Relaxed structures from a DFT study of these cases:
- methoxo(methyl)bis(methylcyclopentadienyl)hafnium adsorbed on a full inhibitor layer of butanal (bound by butanal → C4H7O* + ½ H2; 3.8 per nm²) on bare Ru(0001)
- the reaction [C4H7O]* + Hf(MeCp)2Me(OMe) → Me* + [C4H7O]Hf(MeCp)2(OMe)* (Hf(MeCp)2Me(OMe) = methoxo(methyl)bis(methylcyclopentadienyl)hafnium) at a full inhibitor layer of butanal (bound by butanal → C4H7O* + ½ H2; 3.8 per nm²) on bare Ru(0001)
- the reaction Hf(MeCp)2Me(OMe) → Hf(MeCp)2(OMe)* + Me* (Hf(MeCp)2Me(OMe) = methoxo(methyl)bis(methylcyclopentadienyl)hafnium) at a full inhibitor layer of butanal (bound by butanal → C4H7O* + ½ H2; 3.8 per nm²) on bare Ru(0001)
- the reaction Hf(MeCp)2Me(OMe) → C14H19HfO* + H* (by C-H scission; Hf(MeCp)2Me(OMe) = methoxo(methyl)bis(methylcyclopentadienyl)hafnium) at a full inhibitor layer of butanal (bound by butanal → C4H7O* + ½ H2; 3.8 per nm²) on bare Ru(0001)
- methoxo(methyl)bis(methylcyclopentadienyl)hafnium adsorbed on a full inhibitor layer of butanal (bound by butanal → C4H7O* + ½ H2; 3.8 per nm²), less one molecule per cell, on bare Ru(0001)
- the reaction [C4H7O]* + Hf(MeCp)2Me(OMe) → Me* + [C4H7O]Hf(MeCp)2(OMe)* (Hf(MeCp)2Me(OMe) = methoxo(methyl)bis(methylcyclopentadienyl)hafnium) at a full inhibitor layer of butanal (bound by butanal → C4H7O* + ½ H2; 3.8 per nm²), less one molecule per cell, on bare Ru(0001)
- the reaction Hf(MeCp)2Me(OMe) → C14H19HfO* + H* (by C-H scission; Hf(MeCp)2Me(OMe) = methoxo(methyl)bis(methylcyclopentadienyl)hafnium) at a full inhibitor layer of butanal (bound by butanal → C4H7O* + ½ H2; 3.8 per nm²), less one molecule per cell, on bare Ru(0001)

They can include metastable forms and reference structures, such as a clean host or a free molecule. Learned potentials proposed many of the starting structures, and made any amorphous part.

A slab (C34H55HfO6Ru100), relaxed in r2SCAN+rVV10 with the first 50 atoms held:
196
Lattice="13.485 0 0 -6.7425 11.6784 0 0 0 27.5" pbc="T T F"
Ru 0 1.557 6
Ru 2.697 1.557 6
Ru 5.394 1.557 6
Ru 8.091 1.557 6
Ru 10.788 1.557 6
Ru -1.349 3.893 6
Ru 1.348 3.893 6
Ru 4.045 3.893 6
Ru 6.742 3.893 6
Ru 9.439 3.893 6
Ru -2.697 6.229 6
Ru 0 6.229 6
Ru 2.697 6.229 6
Ru 5.394 6.229 6
Ru 8.091 6.229 6
Ru -4.046 8.564 6
Ru -1.349 8.564 6
Ru 1.348 8.564 6
Ru 4.045 8.564 6
Ru 6.742 8.564 6
Ru -5.394 10.9 6
Ru -2.697 10.9 6
Ru 0 10.9 6
Ru 2.697 10.9 6
Ru 5.394 10.9 6
Ru 1.348 0.779 8.126
Ru 4.045 0.779 8.126
Ru 6.742 0.779 8.126
Ru 9.439 0.779 8.126
Ru 12.136 0.779 8.126
Ru 0 3.114 8.126
Ru 2.697 3.114 8.126
Ru 5.394 3.114 8.126
Ru 8.091 3.114 8.126
Ru 10.788 3.114 8.126
Ru -1.349 5.45 8.126
Ru 1.348 5.45 8.126
Ru 4.045 5.45 8.126
Ru 6.742 5.45 8.126
Ru 9.439 5.45 8.126
Ru -2.697 7.786 8.126
Ru 0 7.786 8.126
Ru 2.697 7.786 8.126
Ru 5.394 7.786 8.126
Ru 8.091 7.786 8.126
Ru -4.046 10.121 8.126
Ru -1.349 10.121 8.126
Ru 1.348 10.121 8.126
Ru 4.045 10.121 8.126
Ru 6.742 10.121 8.126
Ru 10.801 1.547 10.234
Ru 8.096 1.558 10.25
Ru 1.349 3.889 10.237
Ru 9.441 3.883 10.238
Ru 2.683 6.236 10.242
Ru 5.39 6.242 10.249
Ru 8.093 6.235 10.238
Ru 6.737 8.54 10.229
Ru -1.349 8.573 10.23
Ru -5.402 10.909 10.242
Ru 2.71 10.89 10.247
Ru 5.398 1.547 10.251
Ru -0.003 1.56 10.263
Ru 2.712 1.55 10.256
Ru -1.349 3.88 10.263
Ru 4.034 3.873 10.256
Ru 6.738 3.889 10.257
Ru -2.705 6.239 10.25
Ru 0.003 6.217 10.253
Ru -4.047 8.561 10.268
Ru 1.351 8.561 10.26
Ru 4.047 8.552 10.251
Ru -2.678 10.919 10.273
Ru 0 10.912 10.252
Ru 5.381 10.895 10.266
Ru 12.159 0.741 12.295
Ru 1.344 0.766 12.264
Ru 6.763 0.799 12.299
Ru 2.674 3.089 12.297
Ru 10.723 3.12 12.305
Ru 5.378 3.151 12.297
Ru 8.155 3.152 12.296
Ru -1.379 5.433 12.264
Ru 1.333 5.422 12.324
Ru 4.069 5.424 12.288
Ru 6.718 5.419 12.299
Ru 9.412 5.486 12.261
Ru 0.001 7.77 12.299
Ru 2.679 7.784 12.303
Ru 8.077 7.828 12.322
Ru -4.031 10.148 12.265
Ru -1.307 10.108 12.322
Ru 1.375 10.112 12.272
Ru 4.033 10.105 12.303
Ru 6.77 10.108 12.301
Ru 9.403 0.728 12.418
Ru -0.029 3.072 12.382
Ru -2.693 7.743 12.368
Ru 5.36 7.785 12.439
Ru 4.048 0.792 12.505
C 5.354 4.672 13.98
O 9.444 3.005 14.082
O 7.411 8.954 14.06
H -0.353 7.773 14.209
C -1.373 8.337 14.167
H 7.413 1.414 14.293
C 0.979 3.764 14.332
H 2.581 7.024 14.318
O -1.309 9.639 14.346
H -3.618 10.133 14.287
C 8.362 0.832 14.369
C 9.515 1.676 14.379
H 5.324 3.664 14.439
O 1.108 5.08 14.355
H 4.454 5.217 14.362
H 6.247 5.191 14.395
H -1.428 5.672 14.447
C 6.398 8.1 14.365
H 1.923 3.184 14.477
C -2.498 7.528 14.534
C 5.051 8.506 14.526
H 4.906 9.596 14.498
C 3.342 0.602 14.6
C -0.248 3.071 14.562
H -5.13 11.019 14.632
H 1.169 10.424 14.742
C 4.716 0.812 14.837
H 12.495 1.046 14.754
H -1.08 3.716 14.833
H 2.74 1.459 14.886
H -3.133 5.502 14.91
H 6.734 7.198 14.881
C -4.071 10.957 14.891
H -1.363 11.632 14.9
H 10.375 1.405 14.986
C -2.247 6.134 15.043
H -3.302 8.063 15.037
H 2.29 8.663 14.987
H 0.685 1.239 15.18
C 2.723 7.687 15.199
C -0.289 1.734 15.261
C 1.49 11.319 15.301
O 5.181 1.922 15.443
H 7.613 3.532 15.35
C 4.195 7.786 15.543
H 3.584 10.791 15.477
H 4.601 6.781 15.701
H 2.985 4.278 16.037
H 2.133 7.204 15.984
H 0.645 11.521 15.973
C 2.727 10.995 16.124
C -3.945 10.493 16.343
C 7.47 3.571 16.419
C -1.794 6.107 16.503
H 4.307 8.311 16.503
H -4.463 9.541 16.483
H -0.861 6.662 16.625
H -2.897 10.377 16.623
C -0.705 1.869 16.726
H 6.395 5.497 16.725
H 2.554 10.114 16.745
H 9.752 0.14 16.785
H 11.772 2.289 16.799
H -1.63 5.083 16.846
H 2.298 1.797 16.859
C 3.177 3.845 17.009
H -4.403 11.224 17.014
H 8.387 1.665 17.102
C 6.826 4.598 17.141
H -2.553 6.564 17.144
H 12.779 0.897 17.228
H -0.029 2.536 17.265
C 7.882 2.587 17.344
C 2.81 2.542 17.446
Hf 5.35 2.583 17.352
H -0.888 10.485 17.905
O 5.505 0.812 18.113
C 3.825 4.485 18.079
H 4.228 5.487 18.066
H 0.545 11.453 18.289
C 6.869 4.253 18.517
C -0.532 11.349 18.479
C 7.523 3.01 18.651
C 3.213 2.384 18.789
H 3.159 0.266 19.092
C 3.878 3.573 19.167
H 6.471 4.841 19.331
H -0.673 11.133 19.545
C 2.989 1.187 19.649
H 8.188 1.298 19.76
C 7.818 2.307 19.936
H 1.963 1.174 20.027
H 4.312 3.761 20.14
H 3.664 1.19 20.506
H 8.584 2.848 20.497
H 6.934 2.234 20.574

A slab (C34H55HfO6Ru100), relaxed in r2SCAN+rVV10 with the first 50 atoms held:
196
Lattice="13.485 0 0 -6.7425 11.6784 0 0 0 27.5" pbc="T T F"
Ru 0 1.557 6
Ru 2.697 1.557 6
Ru 5.394 1.557 6
Ru 8.091 1.557 6
Ru 10.788 1.557 6
Ru -1.349 3.893 6
Ru 1.348 3.893 6
Ru 4.045 3.893 6
Ru 6.742 3.893 6
Ru 9.439 3.893 6
Ru -2.697 6.229 6
Ru 0 6.229 6
Ru 2.697 6.229 6
Ru 5.394 6.229 6
Ru 8.091 6.229 6
Ru -4.046 8.564 6
Ru -1.349 8.564 6
Ru 1.348 8.564 6
Ru 4.045 8.564 6
Ru 6.742 8.564 6
Ru -5.394 10.9 6
Ru -2.697 10.9 6
Ru 0 10.9 6
Ru 2.697 10.9 6
Ru 5.394 10.9 6
Ru 1.348 0.779 8.126
Ru 4.045 0.779 8.126
Ru 6.742 0.779 8.126
Ru 9.439 0.779 8.126
Ru 12.136 0.779 8.126
Ru 0 3.114 8.126
Ru 2.697 3.114 8.126
Ru 5.394 3.114 8.126
Ru 8.091 3.114 8.126
Ru 10.788 3.114 8.126
Ru -1.349 5.45 8.126
Ru 1.348 5.45 8.126
Ru 4.045 5.45 8.126
Ru 6.742 5.45 8.126
Ru 9.439 5.45 8.126
Ru -2.697 7.786 8.126
Ru 0 7.786 8.126
Ru 2.697 7.786 8.126
Ru 5.394 7.786 8.126
Ru 8.091 7.786 8.126
Ru -4.046 10.121 8.126
Ru -1.349 10.121 8.126
Ru 1.348 10.121 8.126
Ru 4.045 10.121 8.126
Ru 6.742 10.121 8.126
Ru 10.801 1.548 10.235
Ru 2.705 1.554 10.249
Ru 8.092 1.557 10.247
Ru 1.357 3.881 10.235
Ru 9.438 3.889 10.247
Ru -0.002 6.219 10.234
Ru 2.692 6.231 10.246
Ru 5.393 6.24 10.248
Ru 8.098 6.236 10.242
Ru 6.735 8.541 10.228
Ru -1.351 8.574 10.233
Ru -5.4 10.905 10.242
Ru 2.708 10.887 10.245
Ru -0.002 1.548 10.254
Ru 5.396 1.545 10.256
Ru -1.349 3.881 10.263
Ru 4.033 3.876 10.256
Ru 6.738 3.889 10.253
Ru -2.694 6.228 10.271
Ru 4.044 8.548 10.251
Ru -4.045 8.561 10.267
Ru 1.35 8.558 10.263
Ru -2.677 10.916 10.274
Ru -0.004 10.911 10.255
Ru 5.378 10.895 10.261
Ru 12.155 0.731 12.289
Ru 1.344 0.782 12.267
Ru 6.764 0.793 12.303
Ru 2.677 3.099 12.288
Ru 8.152 3.146 12.293
Ru 10.723 3.124 12.303
Ru 5.374 3.155 12.294
Ru -1.289 5.436 12.295
Ru 1.297 5.438 12.302
Ru 4.064 5.416 12.299
Ru 6.725 5.42 12.295
Ru 9.418 5.479 12.28
Ru -0.005 7.786 12.278
Ru 2.674 7.776 12.304
Ru 8.07 7.839 12.312
Ru -4.04 10.149 12.262
Ru -1.325 10.1 12.341
Ru 1.367 10.1 12.277
Ru 4.024 10.101 12.302
Ru 6.761 10.107 12.298
Ru 9.404 0.729 12.406
Ru -0.045 3.05 12.403
Ru -2.704 7.752 12.373
Ru 5.353 7.783 12.441
Ru 4.044 0.811 12.494
C 5.391 4.673 13.979
O 9.362 2.979 14.089
O 0.132 5.295 14.119
O 7.397 8.974 14.06
C 8.3 0.789 14.333
H 7.342 1.369 14.263
C -1.592 8.317 14.302
C 9.441 1.65 14.378
C 0.323 3.981 14.392
H 4.508 5.239 14.367
H 6.301 5.187 14.371
H 2.588 6.939 14.374
H -0.661 7.701 14.424
C 6.391 8.108 14.364
O -1.434 9.634 14.353
H -3.775 10.343 14.352
C -0.737 3.055 14.522
H 5.358 3.674 14.45
C 5.036 8.493 14.531
H 4.873 9.58 14.503
H -5.303 11.255 14.497
C 3.222 0.792 14.57
H -1.736 3.491 14.6
C -2.841 7.674 14.559
H 9.719 5.732 14.726
H 1.145 10.362 14.673
C 4.603 0.867 14.844
H 2.677 1.707 14.803
H 1.29 3.74 14.84
H 12.396 0.963 14.932
H 6.74 7.209 14.878
H -3.637 8.351 14.863
C -4.274 11.193 14.871
H -1.582 11.617 14.941
H 10.289 1.384 15.003
H -2.025 5.741 14.996
H 2.258 8.563 15.035
C -2.94 6.306 15.19
C 1.429 11.262 15.248
H 0.519 1.515 15.305
C 2.731 7.605 15.251
C -0.533 1.815 15.356
O 5.173 1.931 15.442
H 7.629 3.457 15.39
H 3.525 10.759 15.479
C 4.206 7.76 15.564
H 4.648 6.771 15.728
H 3.063 4.325 15.846
H 0.559 11.436 15.894
H 2.175 7.126 16.064
C 2.649 10.955 16.104
C -4.321 10.799 16.348
C 7.464 3.509 16.454
H 4.316 8.299 16.516
H -4.795 9.821 16.456
H 6.506 5.499 16.72
C -3.201 6.378 16.695
H 2.469 10.074 16.722
H 9.647 0.105 16.769
H 2.207 1.948 16.795
C -0.953 2.035 16.81
H -3.316 10.761 16.775
H 11.479 2.328 16.87
C 3.178 3.958 16.856
H 9.368 6.936 16.906
H -4.911 11.518 16.923
H 10.171 5.377 17.118
H 8.241 1.552 17.167
C 6.868 4.578 17.153
H -2.373 6.879 17.204
Hf 5.278 2.635 17.342
H -0.362 2.835 17.264
H 12.667 1.128 17.404
C 7.791 2.506 17.394
C 2.733 2.703 17.354
H -1.078 10.597 17.609
C 3.821 4.632 17.91
H 4.272 5.611 17.856
O 5.283 0.863 18.137
C -0.774 11.347 18.35
H 0.315 11.472 18.263
C 6.852 4.241 18.531
C 3.085 2.605 18.716
C 7.424 2.961 18.69
H 2.877 0.514 19.11
C 3.792 3.784 19.05
H 6.47 4.857 19.331
H -0.996 10.952 19.348
C 2.773 1.468 19.627
H 7.645 1.179 19.876
H 1.747 1.546 19.997
C 7.652 2.262 19.99
H 4.2 4.011 20.025
H 8.623 2.543 20.406
H 3.441 1.458 20.488
H 6.891 2.529 20.726
